Relaxed point defects in Zr4CuO2 (Cmcm)

Each is one defect in a periodic cell, named by the atoms that it adds and removes. Nearby atoms may have rearranged, and its site needn't be the most stable one. Unless it was free, the lattice is the bulk crystal's, which may come from another functional.

One Zr vacancy (Cu10O20Zr39), relaxed in r2SCAN:
69
Lattice="-8.487 -5.5042 0 16.974 0 0 0 0 11.3559" pbc="T T T"
Zr 6.785 -0.024 0.029
Zr 10.189 -0.024 0.029
O -1.689 -1.398 0.729
O 1.689 -1.398 0.729
O 5.087 -1.406 0.73
O 8.487 -1.407 0.73
O 11.887 -1.406 0.73
Zr -3.404 -2.92 1.23
Zr 0 -2.921 1.241
Zr 3.404 -2.92 1.23
Zr 6.783 -2.93 1.233
Zr 10.191 -2.93 1.233
Zr 8.487 -0.759 2.83
Cu -5.112 -4.227 2.872
Cu -1.71 -4.228 2.85
Cu 1.71 -4.228 2.85
Cu 5.112 -4.227 2.872
Cu 8.487 -4.224 2.866
Zr 1.704 -0.768 2.854
Zr 5.109 -0.781 2.864
Zr 11.865 -0.781 2.864
Zr 15.27 -0.768 2.854
Zr -3.419 -2.928 4.479
Zr 0 -2.928 4.465
Zr 3.419 -2.928 4.479
Zr 6.845 -2.921 4.55
Zr 10.129 -2.921 4.55
O -1.687 -1.395 4.97
O 1.687 -1.395 4.97
O 5.125 -1.425 4.99
O 8.487 -1.438 4.959
O 11.849 -1.425 4.99
Zr 8.487 -5.488 5.728
Zr 3.436 -0.065 5.69
Zr 6.85 -0.058 5.656
Zr 10.124 -0.058 5.656
Zr 13.538 -0.065 5.69
O -3.363 -4.195 6.414
O 0 -4.161 6.43
O 3.363 -4.195 6.414
O 6.716 -4.208 6.36
O 10.258 -4.208 6.36
Zr -1.692 -2.646 6.901
Zr 1.692 -2.646 6.901
Zr 5.075 -2.649 6.941
Zr 11.899 -2.649 6.941
Cu 7.003 -1.451 8.363
Cu 9.971 -1.451 8.363
Zr -3.333 -4.866 8.529
Zr 3.333 -4.866 8.529
Zr 0 -4.774 8.548
Zr -6.825 -4.734 8.47
Zr 6.825 -4.734 8.47
Cu 0 -1.311 8.529
Cu 3.344 -1.291 8.517
Cu 13.63 -1.291 8.517
Zr -1.705 -2.65 10.137
Zr 1.705 -2.65 10.137
Zr 5.113 -2.618 10.086
Zr 11.861 -2.618 10.086
Zr 8.487 -2.653 10.183
O -3.415 -4.152 10.629
O 3.415 -4.152 10.629
O 6.767 -4.16 10.642
O 10.207 -4.16 10.642
O 0 -4.156 10.663
Zr 0 -0.016 11.332
Zr 3.395 -0.033 11.348
Zr 13.579 -0.033 11.348

One Cu vacancy (Cu9O20Zr40), relaxed in r2SCAN:
69
Lattice="-8.487 -5.5042 0 16.974 0 0 0 0 11.3559" pbc="T T T"
Zr -5.1 -5.503 0.006
Zr 5.1 -5.503 0.006
Zr 6.79 -0.004 0.01
Zr 10.184 -0.004 0.01
O -1.691 -1.36 0.719
O 1.691 -1.36 0.719
O 5.117 -1.394 0.73
O 8.487 -1.362 0.735
O 11.857 -1.394 0.73
Zr -3.378 -2.87 1.232
Zr 0 -2.862 1.225
Zr 3.378 -2.87 1.232
Zr 6.839 -2.931 1.277
Zr 10.135 -2.931 1.277
Cu -5.082 -4.196 2.839
Cu -1.696 -4.207 2.839
Cu 1.696 -4.207 2.839
Cu 5.082 -4.196 2.839
Zr 5.1 -0.755 2.839
Zr 11.874 -0.755 2.839
Zr 8.487 -0.7 2.839
Zr 1.617 -0.633 2.839
Zr 15.357 -0.633 2.839
Zr -3.378 -2.87 4.446
Zr 3.378 -2.87 4.446
Zr 6.839 -2.931 4.401
Zr 10.135 -2.931 4.401
Zr 0 -2.862 4.453
O 5.117 -1.394 4.948
O 8.487 -1.362 4.943
O 11.857 -1.394 4.948
O -1.691 -1.36 4.959
O 1.691 -1.36 4.959
Zr -5.1 -5.503 5.672
Zr 5.1 -5.503 5.672
Zr 0 -0.021 5.737
Zr 6.79 -0.004 5.668
Zr 10.184 -0.004 5.668
O -3.393 -4.132 6.388
O 0 -4.126 6.395
O 3.393 -4.132 6.388
O 6.793 -4.137 6.403
O 10.181 -4.137 6.403
Zr -1.704 -2.617 6.91
Zr 1.704 -2.617 6.91
Zr 5.103 -2.621 6.88
Zr 8.487 -2.614 6.888
Zr 11.871 -2.621 6.88
Zr -6.77 -4.771 8.517
Zr -3.402 -4.763 8.517
Zr 0 -4.774 8.517
Zr 3.402 -4.763 8.517
Zr 6.77 -4.771 8.517
Cu 0 -1.295 8.517
Cu 3.425 -1.311 8.517
Cu 6.774 -1.306 8.517
Cu 10.2 -1.306 8.517
Cu 13.549 -1.311 8.517
Zr -1.704 -2.617 10.124
Zr 1.704 -2.617 10.124
Zr 8.487 -2.614 10.146
Zr 5.103 -2.621 10.154
Zr 11.871 -2.621 10.154
O -3.393 -4.132 10.646
O 0 -4.126 10.638
O 3.393 -4.132 10.646
O 6.793 -4.137 10.631
O 10.181 -4.137 10.631
Zr 0 -0.021 11.296

One O vacancy (Cu10O19Zr40), relaxed in r2SCAN:
69
Lattice="-8.487 -5.5042 0 16.974 0 0 0 0 11.3559" pbc="T T T"
Zr -5.086 -5.503 0
Zr 5.086 -5.503 0
Zr 8.487 -5.48 0.003
O -1.693 -1.372 0.719
O 1.693 -1.372 0.719
O 5.07 -1.394 0.716
O 11.904 -1.394 0.716
Zr -3.368 -2.903 1.224
Zr 0 -2.907 1.225
Zr 3.368 -2.903 1.224
Zr 6.719 -2.926 1.243
Zr 10.255 -2.926 1.243
Cu 8.487 -4.177 2.841
Zr 8.487 -0.776 2.794
Zr 1.691 -0.729 2.841
Zr 5.113 -0.749 2.824
Zr 11.861 -0.749 2.824
Zr 15.283 -0.729 2.841
Cu -5.054 -4.222 2.857
Cu -1.688 -4.207 2.851
Cu 1.688 -4.207 2.851
Cu 5.054 -4.222 2.857
Zr -3.392 -2.888 4.454
Zr 0 -2.886 4.454
Zr 3.392 -2.888 4.454
Zr 6.786 -2.9 4.47
Zr 10.188 -2.9 4.47
O -1.699 -1.373 4.961
O 1.699 -1.373 4.961
O 5.083 -1.372 4.95
O 8.487 -1.396 4.957
O 11.891 -1.372 4.95
Zr 0 -0.009 5.697
Zr 3.396 -0.002 5.68
Zr 6.798 -0.011 5.659
Zr 10.176 -0.011 5.659
Zr 13.578 -0.002 5.68
O -3.384 -4.135 6.392
O 0 -4.138 6.399
O 3.384 -4.135 6.392
O 6.79 -4.138 6.408
O 10.184 -4.138 6.408
Zr -1.694 -2.616 6.905
Zr 1.694 -2.616 6.905
Zr 5.086 -2.619 6.892
Zr 8.487 -2.612 6.91
Zr 11.887 -2.619 6.892
Zr -6.788 -4.753 8.529
Zr -3.398 -4.76 8.516
Zr 0 -4.78 8.522
Zr 3.398 -4.76 8.516
Zr 6.788 -4.753 8.529
Cu 0 -1.285 8.519
Cu 3.395 -1.295 8.513
Cu 6.765 -1.293 8.482
Cu 10.208 -1.293 8.482
Cu 13.579 -1.295 8.513
Zr -1.692 -2.613 10.126
Zr 1.692 -2.613 10.126
Zr 5.103 -2.592 10.129
Zr 11.871 -2.592 10.129
Zr 8.487 -2.549 10.148
O -3.401 -4.115 10.628
O 0 -4.101 10.62
O 3.401 -4.115 10.628
O 6.794 -4.109 10.643
O 10.18 -4.109 10.643
Zr 6.8 -0.004 11.342
Zr 10.174 -0.004 11.342
